Relaxed structures: Pnnm CuSe2(010) on Pm-3m CuAu3(111)

6 cells of CuSe2(010) on 4 of CuAu3(111), with [100] along [1-21]; the film is strained by +0.9% and −2.2% in the plane and +1.3% along its normal. The learned potential PET-MAD placed the film on the substrate, for up to three pairs of terminations. DFT then relaxed up to 6 Å on each side of the interface, with the rest of the substrate held and the rest of the film rigid, and the same atoms of each slab alone.

The interface (60 Au, 44 Cu and 48 Se atoms), relaxed in r2SCAN+rVV10:
152
Lattice="0 9.7949 0 -11.3102 0 0 0 0 35.84" pbc="T T F"
Au -9.912 0.812 6.762
Au -7.05 0.805 6.762
Au -4.257 0.812 6.762
Au -1.395 0.805 6.762
Au -8.477 3.287 6.762
Au -2.822 3.287 6.762
Au -9.878 5.702 6.762
Au -7.085 5.709 6.762
Au -4.223 5.702 6.762
Au -1.429 5.709 6.762
Au -11.305 8.184 6.762
Au -5.65 8.184 6.762
Cu -11.308 3.27 6.94
Cu -5.653 3.27 6.94
Cu -8.481 8.167 6.94
Cu -2.826 8.167 6.94
Au -8.483 0.01 9.141
Cu -5.661 0.004 9.114
Au -2.828 0.01 9.141
Cu -0.006 0.004 9.114
Au -9.888 2.447 9.14
Au -7.075 2.446 9.141
Au -4.233 2.447 9.14
Au -1.42 2.446 9.141
Cu -8.489 4.901 9.114
Au -5.656 4.907 9.141
Cu -2.833 4.901 9.114
Au -0.001 4.907 9.141
Au -9.903 7.343 9.141
Au -7.06 7.344 9.14
Au -4.248 7.343 9.141
Au -1.405 7.344 9.14
Cu -8.483 1.633 11.44
Au -5.655 1.633 11.44
Cu -2.828 1.633 11.44
Au 0 1.633 11.44
Au -9.896 4.081 11.44
Au -7.069 4.081 11.44
Au -4.241 4.081 11.44
Au -1.414 4.081 11.44
Au -8.483 6.53 11.44
Cu -5.655 6.53 11.44
Au -2.828 6.53 11.44
Cu 0 6.53 11.44
Au -9.896 8.979 11.44
Au -7.069 8.979 11.44
Au -4.241 8.979 11.44
Au -1.414 8.979 11.44
Au -9.876 0.815 13.709
Au -7.067 0.833 13.733
Au -4.229 0.833 13.74
Au -1.392 0.847 13.742
Au -8.454 3.276 13.745
Cu -0.022 3.266 13.743
Au -9.918 5.713 13.708
Au -7.092 5.745 13.743
Au -4.255 5.731 13.739
Au -1.417 5.731 13.733
Cu -8.463 8.164 13.743
Au -0.03 8.173 13.745
Cu -5.635 3.267 13.764
Au -2.833 3.271 13.78
Au -5.652 8.168 13.781
Cu -2.851 8.164 13.763
Cu -5.64 0.115 15.927
Cu -2.845 5.011 15.927
Cu -11.286 0.028 15.985
Au -2.832 0.024 15.999
Au -9.916 2.432 16.014
Cu -8.51 4.926 15.984
Au -5.653 4.922 15.999
Au -0.058 4.895 16.013
Au -9.879 7.33 16.014
Au -8.425 9.792 16.012
Au -1.349 2.411 16.141
Au -7.095 2.484 16.124
Au -4.261 2.471 16.139
Au -7.136 7.308 16.143
Au -4.222 7.368 16.138
Au -1.389 7.381 16.124
Se -9.74 4.482 18.115
Se -10.047 9.38 18.114
Se -2.413 4.336 18.159
Se -6.063 9.232 18.159
Se -6.075 4.362 18.417
Se -2.4 9.26 18.416
Cu -0.475 2.978 18.919
Cu -8 7.875 18.918
Cu -7.98 2.898 19.067
Cu -4.206 2.917 19.108
Cu -4.269 7.815 19.107
Cu -0.495 7.795 19.067
Se -6.083 1.441 19.567
Se -9.934 1.554 19.551
Se -2.392 6.34 19.567
Se -9.851 6.451 19.55
Se -2.328 1.494 19.674
Se -6.147 6.39 19.675
Se -0.459 3.972 21.321
Se -8.016 8.868 21.32
Se -8.015 3.948 21.384
Se -4.226 3.95 21.425
Se -4.248 8.847 21.424
Se -0.459 8.846 21.384
Cu -9.896 0.593 22.038
Cu -9.889 5.491 22.038
Cu -6.135 0.586 22.068
Cu -2.345 0.586 22.105
Cu -6.13 5.483 22.106
Cu -2.34 5.484 22.069
Se -0.446 2.114 22.749
Se -8.03 7.011 22.749
Se -8.017 2.067 22.774
Se -4.247 2.072 22.807
Se -4.228 6.97 22.807
Se -0.458 6.965 22.774
Se -9.893 4.55 24.528
Se -6.122 4.55 24.528
Se -2.352 4.55 24.528
Se -9.893 9.448 24.528
Se -6.122 9.448 24.528
Se -2.352 9.448 24.528
Cu -8.01 3.052 25.255
Cu -4.24 3.052 25.255
Cu -0.47 3.052 25.255
Cu -8.01 7.949 25.255
Cu -4.24 7.949 25.255
Cu -0.47 7.949 25.255
Se -9.894 1.544 25.904
Se -6.124 1.544 25.904
Se -2.354 1.544 25.904
Se -9.894 6.441 25.904
Se -6.124 6.441 25.904
Se -2.354 6.441 25.904
Se -8.009 3.924 27.821
Se -4.239 3.924 27.821
Se -0.469 3.924 27.821
Se -8.009 8.822 27.821
Se -4.239 8.822 27.821
Se -0.469 8.822 27.821
Cu -9.896 0.643 28.205
Cu -6.126 0.643 28.205
Cu -2.356 0.643 28.205
Cu -9.896 5.541 28.205
Cu -6.126 5.541 28.205
Cu -2.356 5.541 28.205
Se -8.012 1.971 29.119
Se -4.242 1.971 29.119
Se -0.472 1.971 29.119
Se -8.012 6.868 29.119
Se -4.242 6.868 29.119
Se -0.472 6.868 29.119

The strained slab of Pnnm CuSe2(010) alone (24 Cu and 48 Se atoms), relaxed in r2SCAN+rVV10:
72
Lattice="0 9.7949 0 -11.3102 0 0 0 0 24" pbc="T T F"
Se -9.892 4.414 6.495
Se -6.121 4.413 6.495
Se -2.351 4.414 6.495
Se -9.891 9.312 6.495
Se -6.121 9.311 6.495
Se -2.351 9.312 6.495
Cu -8.007 3.074 7.401
Cu -4.237 3.074 7.401
Cu -0.467 3.074 7.401
Cu -8.007 7.971 7.401
Cu -4.236 7.971 7.401
Cu -0.466 7.972 7.401
Se -9.892 1.502 7.765
Se -6.122 1.502 7.765
Se -2.351 1.502 7.765
Se -9.891 6.399 7.764
Se -6.121 6.399 7.764
Se -2.351 6.399 7.764
Se -8.005 3.99 9.721
Se -4.235 3.99 9.721
Se -0.465 3.99 9.721
Se -8.005 8.888 9.721
Se -4.234 8.887 9.721
Se -0.464 8.888 9.721
Cu -9.89 0.591 10.429
Cu -6.12 0.591 10.429
Cu -2.35 0.592 10.429
Cu -9.89 5.488 10.43
Cu -6.12 5.489 10.43
Cu -2.35 5.489 10.43
Se -8.005 2.096 11.092
Se -4.235 2.095 11.092
Se -0.465 2.096 11.092
Se -8.005 6.993 11.092
Se -4.235 6.993 11.092
Se -0.465 6.993 11.092
Se -9.887 4.545 12.87
Se -6.117 4.545 12.87
Se -2.347 4.545 12.87
Se -9.887 9.442 12.87
Se -6.117 9.442 12.87
Se -2.347 9.442 12.87
Cu -8.005 3.046 13.597
Cu -4.234 3.046 13.597
Cu -0.464 3.046 13.597
Cu -8.005 7.944 13.597
Cu -4.234 7.944 13.597
Cu -0.464 7.944 13.597
Se -9.888 1.538 14.246
Se -6.118 1.538 14.246
Se -2.348 1.538 14.246
Se -9.888 6.435 14.246
Se -6.118 6.435 14.246
Se -2.348 6.435 14.246
Se -8.004 3.918 16.163
Se -4.234 3.918 16.163
Se -0.463 3.918 16.163
Se -8.004 8.816 16.163
Se -4.234 8.816 16.163
Se -0.463 8.816 16.163
Cu -9.89 0.637 16.547
Cu -6.12 0.637 16.547
Cu -2.35 0.637 16.547
Cu -9.89 5.535 16.547
Cu -6.12 5.535 16.547
Cu -2.35 5.535 16.547
Se -8.006 1.965 17.46
Se -4.236 1.965 17.46
Se -0.466 1.965 17.46
Se -8.006 6.863 17.46
Se -4.236 6.863 17.46
Se -0.466 6.863 17.46
